Relaxed surfaces of CsBaTa3Ru8In2Sn5 (Pmm2)

Miller indices refer to the conventional cell with roughly a = 4.4 Å, b = 4.4 Å, c = 46.2 Å. A slab's termination, or an adsorbate's site, needn't be the most stable one. Unless it was free, the lattice is the bulk crystal's, which may come from another functional.

A (001) slab (2 Ba, 2 Cs, 4 In, 16 Ru, 10 Sn and 6 Ta atoms, net moment 0.1 μB), relaxed in r2SCAN+rVV10 with the first 35 atoms held:
40
Lattice="4.4451 0 0 0 4.4403 0 0 0 57.803" pbc="T T F"
In 2.223 0 14.934
Sn 0 2.22 15.005
Ru 0 0 16.746
Ru 2.223 2.22 16.781
Ta 0 2.22 18.234
Sn 2.223 0 18.275
Ru 0 0 19.892
Ru 2.223 2.22 19.898
Ta 2.223 0 21.459
In 0 2.22 21.47
Ru 0 0 23.058
Ru 2.223 2.22 23.05
Sn 2.223 0 24.656
Ta 0 2.22 24.697
Ru 0 0 26.22
Ru 2.223 2.22 26.19
Sn 2.223 0 27.992
Sn 0 2.22 27.982
Ba 0 0 30.815
Sn 2.223 0 33.599
Sn 0 2.22 33.565
Ru 0 0 35.305
Ru 2.223 2.22 35.334
Ta 0 2.22 36.81
In 2.223 0 36.894
Ru 0 0 38.508
Ru 2.223 2.22 38.514
Ta 2.223 0 40.07
Sn 0 2.22 40.07
Ru 0 0 41.625
Ru 2.223 2.22 41.626
In 2.223 0 43.241
Ta 0 2.22 43.336
Ru 0 0 44.816
Ru 2.223 2.22 44.803
Cs 2.223 2.22 8.136
Ba 0 0 12.333
Sn 2.223 0 46.531
Sn 0 2.22 46.594
Cs 0 0 49.549

A (001) slab (2 Ba, 2 Cs, 4 In, 16 Ru, 10 Sn and 6 Ta atoms, net moment 0.5 μB), relaxed in r2SCAN+rVV10 with the first 36 atoms held:
40
Lattice="4.4451 0 0 0 4.4403 0 0 0 58.4678" pbc="T T F"
Ru 0 0 12.585
Ru 2.223 2.22 12.62
Sn 2.223 0 14.114
Ta 0 2.22 14.073
Ru 0 0 15.731
Ru 2.223 2.22 15.737
Ta 2.223 0 17.298
In 0 2.22 17.309
Ru 0 0 18.897
Ru 2.223 2.22 18.889
Sn 2.223 0 20.495
Ta 0 2.22 20.536
Ru 2.223 2.22 22.029
Ru 0 0 22.059
Sn 2.223 0 23.831
Sn 0 2.22 23.821
Ba 0 0 26.654
Sn 2.223 0 29.438
Sn 0 2.22 29.404
Ru 0 0 31.144
Ru 2.223 2.22 31.173
Ta 0 2.22 32.649
In 2.223 0 32.733
Ru 0 0 34.347
Ru 2.223 2.22 34.353
Ta 2.223 0 35.909
Sn 0 2.22 35.91
Ru 0 0 37.464
Ru 2.223 2.22 37.465
In 2.223 0 39.08
Ta 0 2.22 39.175
Ru 2.223 2.22 40.642
Ru 0 0 40.655
Sn 2.223 0 42.369
Sn 0 2.22 42.449
Cs 0 0 45.452
Ba 0 0 8.207
In 2.223 0 10.769
Sn 0 2.22 10.847
Cs 2.223 2.22 50.303

A (102) slab (6 Ba, 6 Cs, 12 In, 48 Ru, 30 Sn and 18 Ta atoms, net moment 2.4 μB), relaxed in r2SCAN+rVV10 with the first 82 atoms held:
120
Lattice="4.4451 0 0 0 47.0937 0 0 0 33.742" pbc="T T F"
Ru 2.223 18.89 12.388
Ru 0 31.343 12.518
Ba 0 7.964 12.551
Ta 0 20.507 12.698
In 2.223 32.904 12.818
In 2.223 10.501 13.038
Ru 2.223 21.974 12.98
Ru 0 34.489 13.123
Sn 0 23.734 13.318
Ru 0 12.281 13.38
Ta 2.223 36.023 13.417
Sn 2.223 13.782 13.668
Ru 0 37.551 13.71
Cs 2.223 3.459 13.946
Ru 0 15.37 13.973
In 2.223 39.138 14.015
Ta 2.223 16.909 14.268
Ru 0 40.684 14.312
Sn 0 29.216 14.371
Ru 0 18.479 14.57
Sn 2.223 42.368 14.635
Ru 2.223 30.954 14.704
Sn 2.223 20.048 14.871
Ta 0 32.403 14.983
Sn 0 10.152 15.231
Ru 0 21.584 15.166
Cs 0 45.395 15.217
Ru 2.223 34.076 15.304
Sn 2.223 23.324 15.5
Ru 2.223 11.896 15.566
Sn 0 35.605 15.598
Ta 0 13.323 15.84
Ru 2.223 37.133 15.891
Ba 0 26.097 16.033
Ru 2.223 14.957 16.154
Ta 0 38.812 16.213
In 0 16.501 16.451
Ru 2.223 40.252 16.49
Sn 2.223 28.831 16.557
Ru 2.223 18.053 16.749
Sn 0 42.027 16.831
Ba 0 7.127 16.911
Ru 0 30.506 16.879
Ta 0 19.67 17.059
In 2.223 32.067 17.179
Ru 2.223 21.136 17.341
In 2.223 9.663 17.398
Ru 0 33.652 17.483
Ru 0 11.443 17.74
Sn 0 22.896 17.679
Ta 2.223 35.186 17.778
Sn 2.223 12.944 18.028
Ru 0 36.713 18.071
Cs 2.223 2.622 18.307
Ru 0 14.532 18.333
In 2.223 38.3 18.376
Ta 2.223 16.072 18.629
Sn 0 28.379 18.731
Ru 0 39.847 18.673
Ru 0 17.642 18.93
Sn 2.223 41.53 18.996
Ru 2.223 30.116 19.065
Sn 2.223 19.211 19.232
Ta 0 31.566 19.343
Ru 0 20.747 19.527
Sn 0 9.314 19.592
Cs 0 44.558 19.577
Ru 2.223 33.239 19.665
Ru 2.223 11.059 19.927
Sn 2.223 22.487 19.861
Sn 0 34.768 19.958
Ta 0 12.486 20.201
Ru 2.223 36.296 20.252
Ba 0 25.26 20.393
Ru 2.223 14.119 20.515
Ta 0 37.975 20.574
In 0 15.664 20.811
Sn 2.223 27.993 20.918
Ru 2.223 39.415 20.851
Ru 2.223 17.215 21.109
Ru 0 29.669 21.24
Sn 0 41.19 21.191
Ba 0 9.443 7.889
In 2.223 12.011 8.357
Cs 2.223 4.807 8.871
Sn 2.223 14.94 8.997
Ru 0 13.413 9.157
Ru 0 16.261 9.73
Ta 2.223 17.792 10.047
Sn 2.223 20.884 10.223
Ru 0 19.339 10.347
Sn 0 11.166 10.796
Ru 0 22.275 10.953
Sn 2.223 23.925 10.965
Ru 2.223 12.831 11.171
Ta 0 14.25 11.457
Ba 0 26.891 11.586
Ru 2.223 15.83 11.793
In 0 17.357 12.135
Sn 2.223 29.883 12.055
Ta 0 18.712 21.316
In 2.223 31.242 21.473
Ru 2.223 20.274 21.582
Ru 0 32.819 21.843
Ta 2.223 34.305 22.185
Ru 0 35.8 22.422
Sn 0 21.304 22.544
In 2.223 37.397 22.674
Ru 0 38.885 23.072
Ru 2.223 29.387 23.334
Sn 2.223 40.486 23.441
Ta 0 30.925 23.602
Sn 0 28.065 23.807
Ru 2.223 32.422 23.907
Ru 2.223 35.344 24.487
Sn 0 33.781 24.696
Ta 0 36.836 24.774
Ru 2.223 38.325 25.142
Cs 0 42.836 25.054
Sn 0 39.272 26.207
